Relaxed structures: R-3c CaCO3(10-14) on R-3 CaMgC2O6(10-14)

1 cell of CaCO3(10-14) on 1 of CaMgC2O6(10-14), with [1-210] along [1-210]; the film is strained by −4.1% and −5.0% in the plane and +4.1% along its normal. The learned potential PET-MAD placed the film on the substrate, for up to three pairs of terminations. DFT then relaxed up to 6 Å on each side of the interface, with the rest of the substrate held and the rest of the film rigid, and the same atoms of each slab alone.

The interface (26 C, 19 Ca, 7 Mg and 78 O atoms), relaxed in r2SCAN+rVV10:
130
Lattice="4.7992 0 0 0 7.6422 0 0 0 50.4" pbc="T T F"
O 1.958 5.859 6.559
O 3.328 2.175 6.699
O 1.221 2.719 7.225
C 2.479 6.805 7.206
O 3.774 6.944 7.239
Ca 0.036 4.792 7.349
C 2.5 2.836 7.389
Mg 0.034 1.049 7.467
O 1.75 7.634 7.9
O 2.934 3.701 8.256
O 4.312 1.306 9.395
O 0.768 5.148 9.549
Ca 2.375 0.209 10.19
C 0.018 2.209 10.161
Mg 2.41 4.046 10.199
O 3.528 5.79 10.162
O 1.291 2.314 10.25
C 0.003 5.873 10.285
O 4.052 2.958 10.861
O 0.518 6.713 11.104
O 1.889 4.35 12.19
O 3.17 0.499 12.439
O 1.119 1.141 13.048
C 2.4 5.221 12.993
Ca 0 3.229 13.078
O 3.68 5.318 13.109
Mg 0 7.05 13.078
C 2.4 1.238 13.164
O 1.63 5.959 13.718
O 2.91 2.108 13.967
O 4.288 7.364 15.052
O 0.77 3.513 15.301
C 0 0.592 15.855
Mg 2.4 2.422 15.94
O 3.518 4.155 15.91
Ca 2.4 6.243 15.94
O 1.281 0.689 15.971
C 0 4.251 16.026
O 4.029 1.331 16.58
O 0.511 5.122 16.829
O 1.889 2.736 17.914
O 3.17 6.527 18.163
C 2.4 3.606 18.717
Ca 0 1.615 18.802
O 3.68 3.703 18.833
Mg 0 5.436 18.802
O 1.119 7.168 18.772
C 2.4 7.265 18.888
O 1.63 4.344 19.442
O 2.91 0.493 19.691
O 4.292 5.743 20.785
O 0.76 1.893 21.027
O 3.525 2.549 21.645
C 4.791 6.611 21.587
Mg 2.394 0.814 21.681
Ca 2.401 4.626 21.673
O 1.266 6.709 21.724
C 0.003 2.634 21.755
O 4.016 7.347 22.3
O 0.525 3.492 22.556
O 1.886 1.142 23.668
O 3.188 4.889 23.891
C 2.425 1.974 24.491
Mg 0.031 3.776 24.541
O 1.149 5.513 24.538
Ca 0.029 7.598 24.494
O 3.706 2.038 24.578
C 2.428 5.628 24.62
O 1.683 2.705 25.243
O 2.935 6.514 25.396
O 4.253 4.09 26.481
O 0.552 0.262 26.749
C 4.761 1.099 27.516
Ca 2.419 3.105 27.523
C 4.683 4.761 27.479
O 3.48 1.122 27.557
Ca 2.364 6.836 27.65
O 1.127 4.955 27.664
O 0.617 1.893 28.275
O 3.838 5.199 28.349
O 1.256 7.167 29.746
O 2.913 3.023 29.891
O 3.359 7.439 30.365
Ca 4.643 1.695 30.547
C 2.116 0.009 30.571
Ca 4.638 5.571 30.598
O 0.951 3.637 30.716
C 2.226 3.74 30.693
O 1.718 0.735 31.539
O 2.786 4.6 31.467
O 3.976 2.16 32.853
O 0.529 5.968 32.863
O 1.098 2.82 33.746
C 4.614 2.82 33.749
Ca 2.258 4.726 33.747
O 3.406 6.64 33.742
C 4.689 6.642 33.747
Ca 2.257 0.913 33.753
O 3.978 3.481 34.645
O 0.522 7.318 34.634
O 2.929 1.286 36.001
O 1.577 5.12 35.991
Ca 4.657 0.044 36.884
O 1.006 1.958 36.879
C 2.29 1.96 36.885
Ca 4.657 3.873 36.89
C 2.215 5.78 36.886
O 3.497 5.78 36.884
O 2.922 2.636 37.771
O 1.578 6.441 37.782
O 3.883 0.32 39.182
O 0.616 4.123 39.2
O 1.102 0.845 39.899
O 3.396 4.665 39.901
C 4.636 0.946 40.004
Ca 2.271 2.743 40.022
C 4.662 4.772 40.005
Ca 2.245 6.575 40.03
O 4.135 1.697 40.915
O 0.359 5.55 40.897
O 1.992 3.01 42.306
O 2.505 6.824 42.316
Ca 4.634 2.367 43.11
Ca 4.676 6.191 43.108
C 2.341 0.112 43.214
C 2.168 3.936 43.206
O 1.155 0.487 43.488
O 3.358 4.302 43.477
O 3.365 0.554 43.824
O 1.15 4.384 43.821

The strained slab of R-3c CaCO3(10-14) alone (12 C, 12 Ca and 36 O atoms), relaxed in r2SCAN+rVV10:
60
Lattice="4.7992 0 0 0 7.6422 0 0 0 30.24" pbc="T T F"
O 0.974 0.386 6.623
O 3.558 4.206 6.625
O 3.562 0.46 6.961
O 0.97 4.283 6.971
C 4.751 0.83 7.236
C 4.578 4.651 7.242
Ca 2.283 2.397 7.33
Ca 2.25 6.219 7.329
O 0.122 1.757 8.136
O 4.405 5.578 8.141
O 2.758 3.038 9.539
O 1.77 6.871 9.533
C 2.248 0.002 10.441
Ca 4.657 2.044 10.415
C 2.279 3.823 10.437
Ca 4.678 5.871 10.42
O 1.015 3.953 10.547
O 3.512 0.132 10.553
O 3.05 4.454 11.241
O 1.474 0.621 11.252
O 3.986 2.147 12.658
O 0.538 5.955 12.668
O 3.415 6.627 13.546
Ca 2.267 0.9 13.557
O 1.107 2.807 13.551
C 4.623 2.807 13.553
Ca 2.267 4.714 13.551
C 4.699 6.629 13.552
O 3.987 3.468 14.449
O 0.532 7.305 14.438
O 2.938 1.273 15.805
O 1.586 5.107 15.795
Ca 4.667 0.031 16.689
O 1.016 1.945 16.683
C 2.299 1.947 16.689
Ca 4.666 3.86 16.695
C 2.224 5.767 16.691
O 3.507 5.767 16.688
O 2.932 2.623 17.576
O 1.587 6.428 17.586
O 3.892 0.307 18.986
O 0.625 4.11 19.004
O 1.111 0.832 19.703
O 3.406 4.652 19.705
C 4.645 0.933 19.809
Ca 2.281 2.731 19.827
C 4.671 4.759 19.81
Ca 2.255 6.562 19.834
O 4.144 1.684 20.72
O 0.369 5.537 20.701
O 2.002 2.997 22.111
O 2.514 6.811 22.121
Ca 4.644 2.354 22.915
Ca 4.685 6.178 22.912
C 2.35 0.099 23.018
C 2.177 3.923 23.011
O 1.164 0.475 23.293
O 3.367 4.289 23.281
O 3.374 0.541 23.628
O 1.159 4.371 23.625
